Relaxed structures from a DFT study of the aqueous cleavage of the Si-N bond of Si(NH2)(OH)2-N(SiH3)2 (a cluster model of silicon nitride) by HF2⁻; 3 further explicit waters

They can include metastable forms and fragments. Learned potentials proposed many of the starting structures.

The reactants' complex (2 F, 17 H, 2 N, 5 O and 3 Si atoms, charge -1, singlet), relaxed in B3LYP-D4 in a continuum of water:
29
pbc="F F F"
N -1.363 -0.56 -0.365
Si 0.397 -0.04 -0.543
O 0.343 1.267 -1.474
O 0.92 0.119 0.972
N 1.239 -1.282 -1.35
Si 1.75 -1.064 -3.014
Si 1.635 -2.765 -0.502
F -0.586 1.159 2.692
F -0.85 3.236 -0.631
O -2.46 1.717 0.847
O -1.451 -1.371 2.921
O 0.313 3.58 1.775
H -1.796 -0.807 -1.263
H -1.924 0.233 0.048
H -0.15 2.123 -1.148
H 0.344 0.557 1.686
H 2.693 0.07 -3.152
H 0.588 -0.836 -3.905
H 2.441 -2.313 -3.415
H 0.715 -2.897 0.654
H 1.455 -3.918 -1.414
H 3.035 -2.76 -0.013
H -1.489 -1.363 0.265
H -1.872 1.579 1.628
H -1.965 2.37 0.291
H -0.754 -1.867 2.465
H -1.15 -0.432 2.875
H 0.023 2.743 2.199
H -0.08 3.523 0.871

The products' complex (2 F, 17 H, 2 N, 5 O and 3 Si atoms, charge -1, singlet), relaxed in B3LYP-D4 in a continuum of water:
29
pbc="F F F"
N -1.66 -1.767 -0.68
Si -2.122 -0.394 0.667
O -1.033 -1.17 1.671
O -3.689 -0.969 0.55
N 2.013 -0.483 -0.123
Si 2.342 0.802 0.973
Si 2.507 -2.13 -0.077
F 0.064 0.003 -2.119
F -2.547 0.755 1.859
O -0.694 3.295 0.066
O -1.609 0.798 -0.368
O 0.876 2.53 -2.229
H -2.416 -1.894 -1.358
H -0.828 -1.491 -1.224
H -0.909 -0.729 2.523
H -4.312 -0.523 1.141
H 3 1.959 0.308
H 1.113 1.327 1.624
H 3.252 0.288 2.028
H 3.255 -2.528 -1.301
H 3.389 -2.33 1.1
H 1.348 -3.059 0.031
H -1.478 -2.684 -0.262
H -1.075 2.381 0.014
H -0.136 3.285 0.858
H 1.329 -0.267 -0.873
H -0.99 0.521 -1.108
H 0.604 1.578 -2.237
H 0.404 2.896 -1.453

An intermediate (2 F, 17 H, 2 N, 5 O and 3 Si atoms, charge -1, singlet), relaxed in B3LYP-D4 in a continuum of water:
29
pbc="F F F"
N 0.831 0.389 1.11
Si 0.212 -0.318 -0.677
O -1.254 0.424 -0.476
O 0.529 -1.809 0.036
N 1.497 0.525 -1.515
Si 2.211 -0.262 -2.898
Si 1.987 2.162 -1.201
F -0.324 -1.084 -2.113
F -2.822 -0.886 2.645
O -0.484 -2.062 2.702
O -3.327 -1.469 0.121
O -1.987 1.422 1.922
H 1.83 0.214 1.254
H 0.667 1.385 1.281
H -1.472 0.878 0.379
H 0.34 -2.561 -0.545
H 3.555 0.345 -3.103
H 2.395 -1.712 -2.653
H 1.451 -0.074 -4.159
H 2.326 2.832 -2.481
H 0.88 2.902 -0.545
H 3.176 2.245 -0.311
H 0.349 -0.108 1.87
H -1.384 -1.637 2.672
H -0.202 -2.137 1.769
H -3.196 -1.303 1.091
H -2.674 -0.866 -0.285
H -2.359 0.549 2.258
H -2.748 2.018 1.855

An intermediate (2 F, 17 H, 2 N, 5 O and 3 Si atoms, charge -1, singlet), relaxed in B3LYP-D4 in a continuum of water:
29
pbc="F F F"
N -0.962 2.064 0.821
Si -0.71 0.467 -0.332
O 0.977 0.568 0.215
O -1.134 -0.553 1.043
N -0.41 -0.947 -1.462
Si -0.042 -0.625 -3.11
Si -0.534 -2.536 -0.819
F -0.403 1.597 -1.606
F -2.398 0.606 -0.704
O 2.313 2.891 -0.208
O 1.67 0.666 2.857
O 0.051 -1.646 3.158
H -0.673 1.88 1.785
H -1.943 2.352 0.849
H 1.506 -0.127 -0.2
H -2.085 -0.721 1.086
H 0.139 -1.917 -3.832
H -1.113 0.103 -3.846
H 1.223 0.134 -3.316
H -1.89 -2.906 -0.326
H 0.431 -2.83 0.276
H -0.223 -3.515 -1.901
H -0.421 2.868 0.493
H 1.807 2.044 -0.099
H 2.025 3.238 -1.064
H 1.445 0.681 1.894
H 1.201 -0.138 3.161
H 0.534 -2.426 2.849
H -0.38 -1.272 2.338

An intermediate (2 F, 17 H, 2 N, 5 O and 3 Si atoms, charge -1, singlet), relaxed in B3LYP-D4 in a continuum of water:
29
pbc="F F F"
N 1.245 1.013 0.601
Si 0.706 -0.733 1.242
O -0.822 -0.007 1.6
O 0.16 -2.301 1.709
N 0.077 -1.098 -0.684
Si 1.394 -1.528 -1.81
Si -1.311 -2.216 -0.743
F 2.231 -1.33 0.71
F 1.408 -0.342 2.746
O -0.555 1.393 -1.505
O -1.392 2.617 2.164
O -1.503 3.543 -0.465
H 0.681 1.323 -0.226
H 1.112 1.713 1.336
H -1.436 -0.611 2.037
H 0.842 -2.981 1.63
H 0.785 -1.628 -3.164
H 2.405 -0.454 -1.844
H 1.97 -2.847 -1.481
H -1.974 -1.994 -2.056
H -0.827 -3.613 -0.713
H -2.3 -1.953 0.316
H 2.233 1.042 0.341
H -0.262 1.526 -2.418
H -0.275 -0.145 -1.048
H -1.188 1.664 2.006
H -1.439 2.999 1.256
H -0.851 4.243 -0.615
H -1.113 2.706 -0.922

An intermediate (2 F, 17 H, 2 N, 5 O and 3 Si atoms, charge -1, singlet), relaxed in B3LYP-D4 in a continuum of water:
29
pbc="F F F"
N 0.461 1.394 -1.24
Si -1.01 0.276 -0.335
O -2.028 1.281 -1.222
O -0.402 0.715 1.102
N -0.399 -1.201 -1.088
Si -0.623 -2.679 -0.197
Si 0.237 -1.326 -2.691
F -2.378 -0.576 0.327
F 3.131 0.369 -0.242
O 0.212 3.244 1.588
O 1.878 -0.105 1.731
O -1.691 0.222 3.344
H 0.392 1.517 -2.253
H 0.401 2.334 -0.841
H -2.963 1.069 -1.087
H -1.212 0.762 3.989
H -1.936 -3.337 -0.426
H -0.44 -2.471 1.258
H 0.42 -3.642 -0.649
H 1.71 -1.121 -2.757
H -0.388 -0.317 -3.584
H -0.052 -2.678 -3.234
H 1.408 1.056 -1.026
H 1.178 3.252 1.657
H 2.607 0.13 0.635
H 1.823 -1.06 1.888
H 0.905 0.21 1.479
H -0.02 2.286 1.405
H -1.223 0.396 2.469

An intermediate (2 F, 17 H, 2 N, 5 O and 3 Si atoms, charge -1, singlet), relaxed in B3LYP-D4 in a continuum of water:
29
pbc="F F F"
N -2.199 -1.748 0.691
Si -0.638 -0.885 -0.106
O 0.33 -1.879 0.778
O -1.057 0.596 0.284
N 1.012 -0.169 -1.158
Si 1.541 -1.169 -2.535
Si 0.728 1.564 -1.495
F -1.149 -1.492 -1.555
F 2.718 -0.996 0.77
O 2.519 0.896 2.592
O -3.553 1.426 0.297
O -0.146 1.791 2.427
H -2.213 -2.765 0.567
H -3.075 -1.386 0.301
H 1.302 -1.629 0.826
H -0.492 1.342 1.594
H 2.955 -0.849 -2.843
H 1.428 -2.598 -2.179
H 0.701 -0.837 -3.706
H -0.568 1.768 -2.167
H 1.779 1.945 -2.485
H 0.94 2.399 -0.301
H -2.234 -1.572 1.699
H 1.777 -0.259 -0.444
H 2.597 0.184 1.904
H -3.873 1.277 1.198
H -2.602 1.099 0.307
H 1.589 1.21 2.529
H -0.119 2.734 2.208
